Relaxed structures: Sr3Co on amorphous HfSiO4

The learned potential PET-MAD made the oxide and the electrode by melting and quenching. DFT then relaxed the atoms toward forces of 0.1 eV/Å.

A periodic stack of oxide and electrode (Co7Hf19O76Si19Sr20), relaxed in r2SCAN:
141
Lattice="10.5 0 0 0 10.5 0 0 0 24.9341" pbc="T T T"
O 7.002 6.898 0.284
O 0.477 0.498 0.407
O 6.238 2.28 0.464
Si 9.575 1.334 0.564
O 1.649 8.81 0.725
O 5.727 9.167 0.907
Hf 10.161 8.162 1.197
O 3.221 6.557 1.369
Si 6.817 8.073 1.37
Hf 5.583 0.604 1.564
O 5.249 4.94 1.633
O 10.109 6.289 1.626
O 8.267 8.789 1.661
O 3.65 0.504 1.837
O 9.071 1.39 2.086
O 8.355 4.348 2.142
Hf 6.504 3.629 2.242
O 2.872 3.926 2.182
Si 3.729 5.301 2.197
Hf 1.723 10.323 2.267
Si 9.485 5.304 2.735
O 6.545 7.381 2.836
O 10.409 9.456 2.768
O 5.257 2.23 2.93
O 6.686 0.131 3.138
Hf 3.113 2.19 3.078
Hf 8.651 10.325 3.342
O 2.547 8.923 3.548
O 0.155 4.715 3.677
O 3.87 5.691 3.787
O 8.805 6.295 3.93
O 1.552 0.957 4.097
Si 7.512 7.317 4.128
O 6.508 4.074 4.359
O 8.143 8.699 4.635
O 8.829 0.889 5.031
Si 2.264 8.442 5.03
Sr 6.126 1.493 5.203
O 3.672 1.628 5.155
Si 3.48 5.821 5.332
O 6.616 6.647 5.304
O 0.847 7.655 5.273
Hf 0.208 5.719 5.389
Si 2.305 0.858 5.556
Si 6.279 5.088 5.58
O 3.434 7.435 5.684
O 2.078 5.164 5.768
O 2.491 9.767 6.028
Hf 9.951 1.927 6.239
O 4.721 5.112 6.174
O 9.685 3.947 6.287
O 1.374 1.54 6.7
O 7.126 4.657 6.913
O 9.342 6.265 6.926
Sr 8.974 8.751 6.991
Si 8.72 4.804 7.373
Sr 4.437 8.895 7.696
Sr 4.825 4.507 8.776
O 8.85 4.325 8.874
Sr 8.123 1.887 9.381
Sr 1.514 0.984 9.493
Sr 0.267 4.807 10.299
Sr 3.047 7.846 11.389
Sr 9.027 9.036 11.575
Co 10.005 1.74 11.742
Sr 7.747 4.127 12.595
Sr 5.68 0.678 12.66
Sr 3.282 3.64 12.654
Co 0.358 3.176 13.039
Co 8.615 1.202 13.228
Sr 1.16 0.387 13.966
Sr 0.538 5.938 14.393
Co 5.709 3.449 14.554
Co 7.381 2.16 14.739
Sr 5.169 6.619 14.709
Co 9.553 2.666 14.859
Co 1.226 3.14 15.043
Sr 8.175 9.837 15.737
O 7.02 7.436 16.047
Sr 4.326 2.053 16.655
Sr 7.644 4.442 16.739
Si 6.605 7.665 17.566
Sr 1.919 8.468 17.611
Sr 0.382 2.427 17.834
O 5.132 7.034 17.881
O 6.668 9.272 17.894
O 7.768 6.92 18.511
O 3.927 10.221 18.506
O 5.825 4.275 18.646
Hf 4.158 5.476 18.667
O 2.175 6.194 18.738
O 9.954 8.642 18.718
O 5.639 1.684 18.897
O 8.013 2.893 19.157
Si 9.11 7.385 19.28
Hf 5.856 10.21 19.426
Si 6.38 3.008 19.47
O 10.079 6.119 19.481
O 1.629 9.836 19.61
Si 2.948 0.258 19.688
O 2.486 1.795 19.743
O 0.947 3.967 19.781
Si 1.1 5.576 19.801
O 10.279 1.317 20.154
Hf 10.272 9.763 20.481
O 4.121 5.287 20.574
O 6.144 8.687 20.664
O 8.74 8.045 20.776
Hf 8.451 1.924 20.875
O 3.963 10.461 20.999
O 6.448 2.904 21.109
Hf 1.251 2.542 21.238
O 1.538 6.006 21.309
Si 7.294 8.14 21.618
O 0.721 8.608 21.834
O 7.106 6.627 22.108
O 9.779 3.028 22.158
O 1.925 0.808 22.384
O 2.453 3.501 22.372
Hf 3.401 5.193 22.394
O 9.745 0.029 22.482
Si 3.488 0.296 22.559
O 7.497 1.254 22.642
Hf 0.559 6.852 22.943
O 7.502 9.103 22.915
O 4.57 1.274 23.205
Si 8.309 10.461 23.223
Hf 6.05 2.576 23.339
O 5.032 4.282 23.315
O 4.589 6.798 23.422
Si 9.28 3.829 23.549
O 3.212 9.528 23.541
O 7.629 4.051 23.579
O 9.92 5.28 23.577
Hf 1.048 9.659 23.65
Hf 6.352 5.858 23.706
O 2.152 6.011 23.832
O 10.003 8.251 24.163
Hf 3.095 7.618 24.61
O 9.627 2.774 24.75
O 8.46 0.326 24.78

A periodic stack of oxide and electrode (Co7Hf19O76Si19Sr20), relaxed in r2SCAN:
141
Lattice="10.5 0 0 0 10.5 0 0 0 25.1973" pbc="T T T"
O 1.094 3.183 0.107
O 1.626 6.721 0.053
O 4.223 7.583 0.11
O 4.97 0.077 0.162
O 3.314 4.535 0.172
O 2.376 9.71 0.219
O 8.936 0.26 0.291
O 3.315 1.902 0.751
Si 2.487 3.333 0.842
O 7.283 7.671 0.803
Hf 5.644 8.701 0.778
Hf 8.946 6.754 0.918
Hf 1.219 8.49 1.101
O 5.394 3.552 1.252
O 9.56 4.859 1.482
Si 9.656 0.713 1.703
Hf 5.224 1.54 1.675
O 9.686 2.326 1.687
O 0.444 10.271 1.974
O 6.448 10.314 2.088
O 2.257 3.552 2.435
O 7.2 5.243 2.512
O 10.134 7.534 2.493
Si 6.092 4.068 2.61
O 5.103 8.061 2.668
O 7.006 2.723 2.908
O 2.313 8.41 2.923
Hf 8.83 3.749 2.989
O 8.75 0.467 3.069
Si 7.44 10.064 3.324
O 4.575 1.561 3.462
O 7.979 8.523 3.512
Si 3.828 8.325 3.57
Si 1.617 3.033 3.804
O 5.083 4.502 3.876
Si 9.527 8.032 3.93
O 1.44 1.45 4.059
O 0.172 3.723 4.083
O 3.8 9.777 4.303
Hf 1.674 10.034 4.258
Sr 6.697 6.594 4.537
O 10.337 9.259 4.588
O 3.864 7.136 4.667
O 6.817 10.448 4.753
O 2.645 3.559 4.95
O 8.304 4.396 4.864
O 9.234 6.907 5.025
Si 4.184 3.991 5.164
Hf 5.108 0.827 5.329
Hf 10.107 5.09 5.7
O 1.481 6.24 5.718
O 4.936 2.797 5.938
Si 3.023 6.58 5.966
Sr 9.11 0.684 6.062
O 3.994 5.238 6.234
O 1.91 9.792 6.205
O 4.407 10.266 6.884
Sr 7.092 3.788 7.118
O 3.194 7.689 7.155
Si 3.021 9.469 7.474
Sr 0.356 7.694 7.868
Sr 2.163 3.266 7.979
Co 9.952 4.533 7.962
Sr 5.968 10.314 8.931
Co 0.673 5.279 9.595
Sr 9.254 2.121 9.749
Sr 3.626 6.772 9.681
Sr 8.419 6.153 10.271
Sr 2.27 10.17 10.822
Co 1.015 6.761 11.111
Sr 5.148 3.751 11.616
Sr 1.173 3.626 12.125
Co 2.886 5.822 12.469
Co 2.147 7.89 12.58
Sr 9.729 9.018 12.761
Sr 4.888 7.414 13.829
Co 3.309 4.377 13.989
Co 2.088 9.347 14.145
Sr 4.082 1.114 14.216
Sr 1.151 6.405 14.805
Sr 0.474 1.06 15.644
Sr 3.433 4.328 17.282
Sr 8.721 8.021 17.282
Sr 2.905 9.005 17.412
O 0.451 0.878 18.201
O 0.485 8.811 18.295
O 4.806 2.61 18.746
O 10.155 3.47 18.715
O 9.641 6.187 18.847
O 2.197 2.554 18.942
O 7.601 4.353 19.037
Si 9.167 4.674 19.306
Si 10.433 10.157 19.266
Si 0.558 2.239 19.358
O 3.687 0.262 19.506
O 8.932 9.384 19.505
Si 3.572 1.887 19.575
O 4.676 5.268 19.811
Hf 0.692 7.372 19.77
Hf 5.936 3.818 19.994
O 2.67 7.964 20.233
O 10.074 1.131 20.266
O 0.793 9.597 20.603
O 1.383 5.477 20.674
O 9.403 4.621 20.924
O 4.028 2.567 21.043
O 0.867 2.923 21.04
Hf 3.357 6.197 21.007
Hf 2.957 9.84 21.175
Hf 8.571 8.82 21.412
Si 0.409 4.427 21.475
O 6.841 9.844 21.461
O 10.175 7.468 21.691
O 6.527 3.767 21.868
O 7.468 7.238 22.004
Hf 0.692 0.963 22.064
O 4.737 7.254 22.058
O 3.539 4.631 22.544
Si 3.578 3.003 22.571
O 4.532 10.447 22.641
O 2.22 6.874 22.779
O 9.368 10.113 22.8
Si 6.123 7.213 22.878
O 1.931 10.1 22.93
Si 6.128 10.137 22.858
O 2.333 2.093 23.09
O 0.434 4.689 23.067
Hf 0.321 6.837 23.527
O 7.117 0.703 23.648
O 9.733 1.946 23.593
O 4.728 2.554 23.644
O 6.183 8.69 23.729
Hf 6.228 3.909 23.78
Si 8.745 0.677 23.922
O 5.903 5.917 23.87
Hf 3.264 0.541 24.312
Hf 3.364 6.175 24.309
O 9.232 5.792 24.375
O 7.801 3.37 24.72
Hf 9.787 3.791 24.825
O 10.092 8.116 25.037

A periodic stack of oxide and electrode (Co7Hf19O76Si19Sr20), relaxed in r2SCAN:
141
Lattice="10.5 0 0 0 10.5 0 0 0 24.6639" pbc="T T T"
Hf 7.629 2.005 0.134
Hf 0.358 2.505 0.249
O 2.994 5.745 0.365
Hf 9.789 6.692 0.594
O 0.794 7.96 0.919
Si 1.764 9.224 0.905
O 7.561 10.392 0.872
O 5.253 7.415 1.273
O 9.358 1.929 1.449
Si 4.747 8.954 1.375
O 8.36 7.675 1.462
O 1.821 2.783 1.574
O 3.171 8.909 1.693
O 1.009 10.426 1.774
O 4.436 3.824 1.933
Hf 4.115 5.972 1.872
O 7.175 2.943 2.025
O 10.337 5.347 2.025
Si 3.166 2.719 2.414
O 3.938 1.34 2.62
O 5.609 9.598 2.574
Si 5.909 3.663 2.702
Hf 7.673 9.061 2.657
O 6.207 5.291 2.872
Si 0.392 10.344 3.289
O 9.593 9.346 3.37
Hf 8.547 1.951 3.461
O 3.149 6.534 3.482
Si 10.236 5.379 3.616
O 7.352 0.444 3.735
O 2.852 3.483 3.818
O 10.374 1.237 3.934
O 8.684 5.517 4.03
Hf 5.143 0.671 4.119
O 5.676 2.876 4.066
Si 7.133 5.981 4.127
O 7.108 7.603 4.08
O 0.585 6.655 4.271
O 1.525 9.726 4.294
O 0.357 4.074 4.409
Si 2.17 6.633 4.745
O 4.311 9.427 4.878
Si 1.868 3.801 5.027
O 8.187 2.847 5.152
Si 2.767 9.519 5.349
O 6.439 5.359 5.442
O 2.343 5.271 5.645
O 2.43 7.891 5.73
Sr 9.797 8.409 5.713
O 5.622 1.316 6.07
Hf 6.355 3.322 6.13
O 1.926 2.759 6.244
Sr 5.656 7.648 6.564
O 2.564 10.323 6.739
Hf 3.709 1.595 6.76
Sr 9.924 2.237 6.801
O 4.612 3.44 7.153
Sr 2.904 4.893 8.226
Sr 2.023 9.11 8.846
Sr 8.959 5.991 8.946
Sr 7.623 9.85 9.345
Co 5.89 6.842 9.489
Sr 6.164 3.661 9.7
Co 4.945 8.683 9.918
Sr 0.279 2.54 11.027
Co 7.164 7.152 11.158
Sr 3.973 0.739 11.272
Sr 4.077 6.618 11.824
Co 5.948 9.063 11.763
Sr 9.932 8.079 12.234
Sr 7.912 4.794 13.057
Co 6.812 7.693 13.256
Sr 7.447 0.698 13.447
Sr 4.256 3.731 14.465
Sr 4.497 8.978 14.725
Co 6.083 6.395 14.773
Co 6.761 4.556 15.615
Sr 8.396 7.364 16.219
Sr 10.151 3.722 16.709
O 1.427 5.117 17.77
Sr 5.199 6.052 17.754
O 0.493 8.117 17.755
Sr 6.637 2.335 17.864
O 9.653 6.06 18.207
Si 0.728 6.533 18.227
O 8.672 9.437 18.369
O 5.958 9.75 18.496
O 3.23 0.096 18.609
O 0.594 0.091 18.739
O 7.247 7.272 18.718
Si 10.262 9.195 18.818
O 1.808 2.476 19.001
O 9.098 3.391 18.989
Si 7.279 8.855 19.076
O 6.612 4.555 19.173
O 4.083 8.044 19.165
Si 4.431 9.627 19.181
Si 1.932 0.88 19.281
Hf 8.367 5.4 19.629
O 1.623 6.648 19.608
O 3.713 4.912 19.846
O 5.168 2.268 19.872
Hf 1.782 4.385 19.898
O 7.709 1.436 20.221
O 10.184 8.529 20.276
Si 8.801 2.595 20.389
O 7.145 9.041 20.691
O 4.574 10.143 20.708
Hf 5.404 4.063 20.765
O 10.445 5.197 20.823
Hf 3.677 6.966 20.878
O 1.937 0.704 20.964
O 10.143 2.011 21.058
O 5.58 6.197 21.05
Hf 5.968 1.091 21.273
O 8.132 3.842 21.279
O 8.331 6.416 21.41
Hf 0.565 7.168 21.452
O 2.252 8.413 21.519
O 1.868 3.258 21.653
Si 1.069 1.843 21.81
O 2.275 5.848 21.871
Hf 6.775 7.551 21.957
O 4.678 8.117 22.35
Hf 3.439 9.716 22.549
O 4.503 4.318 22.615
O 4.388 1.04 22.756
Hf 9.377 4.76 22.787
O 7.045 0.614 23.2
Si 4.738 2.671 23.23
O 0.83 1.41 23.335
O 10.341 6.749 23.251
Hf 2.592 4.588 23.466
O 7.31 8.474 23.615
O 8.971 2.965 23.747
O 0.594 4.287 23.955
O 3.288 2.852 24.062
O 2.24 9.676 24.107
Si 6.779 9.848 24.201
O 5.876 2.763 24.414
O 5.166 9.692 24.621

A periodic stack of oxide and electrode (Co7Hf19O76Si19Sr20), relaxed in r2SCAN:
141
Lattice="10.5 0 0 0 10.5 0 0 0 25.0405" pbc="T T T"
Hf 4.475 1.999 0.047
O 8.881 1.942 0.174
O 9.634 6.462 0.329
Si 10.469 1.934 0.423
O 3.573 10.33 0.379
O 0.421 0.391 0.644
O 1.92 5.045 0.841
O 7.107 7.261 0.779
O 6.238 2.142 0.87
O 7.949 4.2 0.954
Si 7.755 2.625 1.132
Hf 0.83 6.779 1.216
O 3.189 2.268 1.487
O 9.807 8.717 1.479
O 4.376 5.881 1.574
O 0.288 2.703 1.836
O 1.775 8.967 1.752
Hf 8.304 5.893 1.907
Si 3.27 9.711 1.873
Si 0.373 9.85 1.87
O 4.384 8.606 2.123
Hf 2.144 3.61 2.29
O 8.173 1.955 2.646
O 10.175 6.091 2.81
O 6.6 10.239 2.805
O 2.215 6.528 3.036
O 3.178 0.239 3.13
Si 3.799 5.974 3.115
O 0.198 0.039 3.307
O 7.586 4.758 3.426
O 7.504 7.378 3.355
Hf 5.737 8.566 3.536
Si 7.161 1.015 3.594
O 3.554 4.421 3.591
Hf 10.17 2.064 4.007
O 1.388 3.089 4.127
O 4.683 6.847 4.147
O 6.186 1.903 4.45
Hf 0.823 6.58 4.589
O 8.284 0.409 4.68
O 9.716 8.045 4.674
Si 3.523 0.237 4.756
Si 8.232 7.455 4.802
O 4.744 9.643 4.902
Si 7.902 4.5 4.958
O 9.115 3.414 5.097
O 3.751 1.696 5.442
Hf 0.365 9.629 5.403
O 7.252 8.585 5.513
O 0.208 1.17 5.619
O 8.379 6.021 5.555
O 2.339 10.004 5.572
Hf 2.709 3.734 5.736
O 2.172 5.678 5.757
O 6.698 4.095 5.945
Si 7.815 10.09 6.059
Sr 3.367 7.903 6.345
Hf 5.69 2.375 6.411
O 6.637 0.358 6.802
O 9.215 9.813 6.818
O 4.239 3.732 6.966
Sr 9.702 2.424 7.483
Sr 6.142 5.397 8
Sr 0.445 5.633 8.43
Co 6.87 2.536 8.971
Sr 10.307 9.674 9.1
Sr 6.254 10.261 9.257
Sr 3.123 2.841 9.521
Co 8.18 4.116 9.602
Co 8.64 1.679 10.096
Co 0.24 1.832 10.64
Co 9.813 3.888 10.884
Sr 2.739 7.401 11.111
Sr 8.638 6.651 11.344
Co 1.183 4.774 11.42
Sr 6.6 3.073 11.809
Co 1.484 2.768 12.096
Sr 9.546 0.386 12.782
Sr 3.058 0.592 13.457
Sr 3.288 4.451 13.794
Sr 10.021 4.056 14.006
Sr 0.847 7.75 15.561
Sr 6.609 1.797 16.189
Sr 0.809 2.095 17.446
Si 9.794 9.889 17.677
Sr 3.613 4.657 17.794
O 10.251 8.199 17.863
Sr 3.683 9.053 18.428
O 8.278 9.75 18.382
Sr 8.394 5.001 18.628
O 6.811 1.341 18.769
O 0.206 0.138 18.944
O 4.759 2.975 19.049
Si 0.234 7.711 19.352
Si 7.297 10.401 19.448
O 2.044 3.09 19.459
O 5.958 9.404 19.539
O 1.732 8.258 19.611
O 10.267 6.197 19.655
Si 6.118 2.475 19.764
O 2.83 5.562 20.036
O 2.823 0.238 20.145
O 7.151 3.594 20.266
Hf 0.966 4.574 20.35
Hf 3.428 2.057 20.491
O 4.675 7.366 20.501
O 9.97 8.564 20.555
Hf 0.996 10.028 20.686
O 7.37 7.567 20.797
Si 5.975 8.328 20.812
O 7.775 0.17 20.959
O 5.444 1.65 21.017
Si 3.971 5.985 21.082
O 5.06 4.868 21.387
O 0.288 3.482 21.804
Hf 9.092 7.219 21.956
O 0.535 0.844 22.077
O 8.472 5.333 22.059
O 0.691 6.542 22.095
O 5.545 9.222 22.126
O 2.634 2.381 22.267
Hf 6.83 4.345 22.262
O 2.367 8.825 22.528
Hf 6.759 0.68 22.639
Si 1.032 2.297 22.601
O 3.26 6.328 22.559
Si 1.878 7.267 22.875
O 7.041 2.582 23.056
O 9.896 8.48 23.34
O 7.519 7.518 23.414
O 4.844 0.718 23.495
Hf 4.06 9.375 23.588
O 5.917 5.477 23.97
O 7.594 10.172 24.131
O 0.809 2.481 24.209
O 4.005 3.741 24.371
Si 6.364 6.96 24.398
O 4.902 7.735 24.38
O 2.047 7.156 24.507
Hf 3.717 5.606 24.772
Hf 8.653 8.647 24.776

A periodic stack of oxide and electrode (Co7Hf19O76Si19Sr20), relaxed in r2SCAN:
141
Lattice="10.5 0 0 0 10.5 0 0 0 26.0569" pbc="T T T"
O 9.867 7.73 0.002
Hf 8.209 6.166 0.235
O 1.119 10.1 0.342
O 9.864 2.876 0.379
O 6.815 4.762 0.482
O 3.984 8.535 0.506
Si 5.541 3.837 0.762
O 4.115 4.703 0.913
O 9.082 0.139 1.401
Hf 0.81 6.714 1.686
O 7.233 7.438 1.714
O 2.917 6.588 1.757
Hf 7.506 9.411 1.934
Si 1.403 10.091 1.949
Si 4.273 9.154 2.006
O 5.657 10.02 2.041
Hf 9.682 1.999 2.093
O 9.276 5.824 2.095
O 5.588 3.081 2.174
O 1.591 4.547 2.241
Si 3.129 5.038 2.239
O 2.957 10.019 2.366
O 0.589 8.774 2.456
O 0.782 0.878 2.731
O 7.884 2.163 2.8
O 4.506 8.04 3.162
Si 6.695 3.09 3.368
Hf 7.729 6.521 3.566
O 8.542 8.679 3.593
O 7.129 4.628 3.678
O 3.802 4.78 3.686
O 10.274 2.987 3.828
Hf 0.162 5.066 3.782
O 1.166 6.879 3.821
O 2.804 1.909 4.413
Hf 10.377 8.283 4.415
O 6.053 2.323 4.633
O 9.333 6.376 4.787
Hf 0.95 1.697 4.912
O 6.566 7.357 5.073
Hf 4.709 7.912 5.085
O 1.621 4.666 5.3
Si 3.238 4.82 5.251
O 4.114 9.983 5.279
O 0.628 10.149 5.258
Hf 4.391 1.77 5.455
O 3.752 6.289 5.789
O 3.939 3.652 6.174
O 0.011 8.112 6.486
O 0.881 2.075 6.803
Si 3.825 9.859 6.918
Si 0.59 9.648 6.952
Sr 7.71 8.39 7.215
O 4.848 8.6 7.182
O 4.115 0.909 7.338
O 2.293 9.393 7.257
Sr 0.48 5.78 7.423
Sr 4.63 6.257 8.248
Sr 9.661 1.579 8.504
Sr 2.821 2.761 8.552
Co 2.493 5.753 9.751
Sr 1.678 8.665 9.914
Sr 6.869 4.255 11.379
Sr 0.684 4.73 11.393
Sr 8.299 8.106 11.718
Sr 5.397 0.304 11.929
Sr 4.179 6.819 12.383
Sr 9.171 1.551 13.594
Co 7.149 9.71 13.944
Sr 3.805 3.093 14.115
Co 6.713 3.197 14.155
Co 6.181 5.302 14.24
Co 6.406 7.503 14.175
Sr 1.898 9.538 14.293
Co 6.276 1.098 14.697
Sr 9.026 5.749 14.684
Co 5.123 9.304 14.682
Sr 4.364 6.703 16.341
Sr 7.935 9.298 16.535
Sr 7.058 3.348 16.984
Sr 4.332 0.385 17.185
Sr 1.27 3.536 17.325
O 4.881 6.645 18.796
O 9.592 9.827 18.768
O 7.679 7.88 18.852
O 7.552 4.854 19.223
O 1.195 1.646 19.525
O 2.755 3.69 19.591
Hf 3.288 5.615 19.656
Si 8.838 8.677 19.652
O 3.864 1.226 19.867
O 8.955 2.641 19.938
Hf 6.488 6.475 19.87
Hf 9.908 0.908 20.012
Si 2.589 2.191 20.153
O 1.697 6.534 20.218
Si 8.635 4.198 20.266
O 10.012 5.054 20.33
O 9.859 7.689 20.385
O 8.187 9.732 20.776
Si 0.233 6.421 20.894
O 4.917 5.747 21.218
O 6.964 7.541 21.466
O 5.63 9.818 21.456
Hf 4.845 1.053 21.688
O 6.452 2.119 21.659
O 7.868 4.366 21.695
O 0.039 0.355 21.753
O 2.72 2.206 21.823
Si 7.045 9.102 21.797
O 3.012 4.658 22.45
O 0.335 6.433 22.496
Si 6.979 3.344 22.605
Si 4.535 5.242 22.752
Si 2.288 3.317 23.007
O 5.613 4.068 23.085
O 0.707 3.4 23.196
O 7.539 9.338 23.312
Si 0.487 10.464 23.25
O 2.084 10.463 23.426
O 4.598 1.063 23.666
O 7.941 2.886 23.807
O 10.423 9.004 23.826
O 4.382 6.104 24.092
O 10.15 0.905 24.344
O 2.975 2.958 24.42
Hf 0.454 6.988 24.384
O 5.224 8.998 24.378
Hf 9.72 3.299 24.54
O 2.327 7.958 24.553
Si 6.784 8.708 24.631
Hf 3.413 9.72 24.786
O 9.485 5.297 24.883
O 7.166 7.178 24.917
Si 4.134 1.959 24.962
O 5.335 2.795 25.612
O 1.521 5.847 25.702
Hf 3.355 6.667 25.746
Hf 9.74 9.838 25.673
O 7.584 9.518 25.849
O 3.567 0.831 25.945

A periodic stack of oxide and electrode (Co7Hf19O76Si19Sr20), relaxed in r2SCAN:
141
Lattice="10.5 0 0 0 10.5 0 0 0 25.2558" pbc="T T T"
O 6.777 5.24 0.023
O 4.902 3.509 0.074
Si 3.339 3.967 0.074
Si 5.958 6.648 0.14
Si 6.516 3.652 0.232
Si 2.485 9.803 0.178
O 2.739 8.201 0.26
O 6.968 7.799 0.542
O 6.37 0.082 0.766
O 10.258 6.258 0.752
Si 9.948 10.344 0.809
O 3.634 0.102 0.988
Si 3.159 6.795 1.012
O 1.121 10.223 1.063
O 4.764 6.683 1.268
O 2.82 3.519 1.547
O 9.255 9.075 1.453
O 7.264 3.216 1.584
Si 5.064 0.157 1.767
O 9.762 1.107 1.838
O 0.052 3.638 1.872
Hf 7.408 8.915 2.129
O 2.251 6.568 2.331
Hf 0.277 5.487 2.521
Hf 8.888 2.88 2.622
O 5.103 1.426 2.719
O 5.268 9.283 2.651
Hf 1.02 0.916 3.021
Si 2.921 3.624 3.134
O 7.642 10.492 3.447
O 7.491 7.568 3.538
O 2.549 2.098 3.675
O 9.059 4.65 3.664
O 4.41 3.832 3.763
O 1.845 4.601 3.845
O 0.91 9.956 4.121
O 0.319 6.746 4.189
O 10.349 1.965 4.317
O 4.685 6.571 4.336
O 7.823 2.443 4.405
Hf 4.5 1.689 4.617
Hf 2.572 6.78 4.622
Hf 4.734 8.632 4.572
Si 7.53 0.856 4.767
O 3.639 10.417 4.926
Si 7.421 7.351 5.131
O 7.043 5.783 5.437
Hf 5.003 4.889 5.468
O 6.125 0.841 5.563
Hf 8.369 4.178 5.556
Si 10.266 6.853 5.721
O 8.728 0.416 5.835
O 8.874 7.713 5.827
O 6.39 8.354 5.845
Hf 2.029 9.422 5.799
Si 10.027 1.428 5.869
O 4.105 2.926 6.14
O 3.516 8.155 6.222
Sr 1.653 3.671 6.299
O 9.932 5.377 6.299
O 3.224 5.502 6.266
O 0.986 7.648 6.449
O 0.856 0.806 6.521
O 9.578 2.806 6.635
Sr 5.606 2.139 7.85
Sr 8.053 9.328 7.856
Sr 2.969 6.921 8.239
Sr 1.559 0.508 8.986
Sr 9.197 3.293 9.265
Co 9.576 0.322 10.216
Sr 10.209 8.079 11.223
Sr 5.933 7.335 11.623
Sr 4.597 3.193 11.698
Sr 7.308 0.693 11.8
Sr 0.522 1.613 12.676
Sr 2.342 5.37 13.777
Co 3.611 2.607 14.322
Sr 8.244 4.569 14.343
Co 5.844 2.458 14.512
Co 7.945 1.714 14.555
Sr 4.41 10.421 14.721
Sr 8.673 9.436 14.907
Co 1.641 2.328 15.235
Co 9.925 2.146 15.502
Co 0.684 4.236 15.808
Sr 3.502 3.59 17.087
Sr 0.529 6.725 17.225
Sr 7.322 1.862 17.347
Sr 1.19 0.219 17.558
Hf 10.448 3.167 17.706
O 8.541 3.979 18.245
O 9.71 1.27 18.709
O 8.82 6.726 18.676
O 1.734 2.373 18.754
Si 8.115 5.221 19.119
O 6.51 5.446 19.259
Sr 6.28 8.648 19.267
O 3.619 3.861 19.655
O 7.487 0.513 19.792
O 5.846 2.527 20.008
Si 2.423 2.86 20.147
Si 9.036 1.132 20.155
Si 9.361 6.934 20.257
O 0.431 7.21 20.355
Hf 5.332 4.455 20.541
O 8.852 5.405 20.628
Si 6.267 1.154 20.716
O 8.846 2.594 20.84
O 5.169 10.451 20.793
O 8.426 8.081 20.931
O 1.408 3.763 21.034
O 2.971 1.668 21.149
O 9.656 0.089 21.203
O 1.67 9.673 21.557
O 4.235 5.777 21.665
O 6.111 7.629 21.674
Hf 1.575 7.66 21.966
O 6.596 4.339 22.056
Hf 3.512 10.473 22.07
O 6.924 1.487 22.182
O 3.596 8.204 22.305
Si 4.772 7.065 22.448
Si 7.57 8.016 22.36
Hf 8.117 3.316 22.538
Hf 0.207 0.002 22.858
Hf 1.016 3.744 22.931
O 0.181 1.967 22.984
O 1.155 5.93 23.009
O 7.416 9.425 23.089
O 0.171 8.273 23.248
O 8.207 6.896 23.289
O 9.599 4.45 23.462
O 4.821 0.304 23.554
O 2.179 10.334 23.94
Hf 6.65 0.499 23.993
O 5.205 6.908 23.979
O 2.533 3.291 24.127
Hf 9.967 6.425 24.092
O 7.199 2.641 24.36
O 9.517 0.111 24.56
O 2.948 5.551 25.227
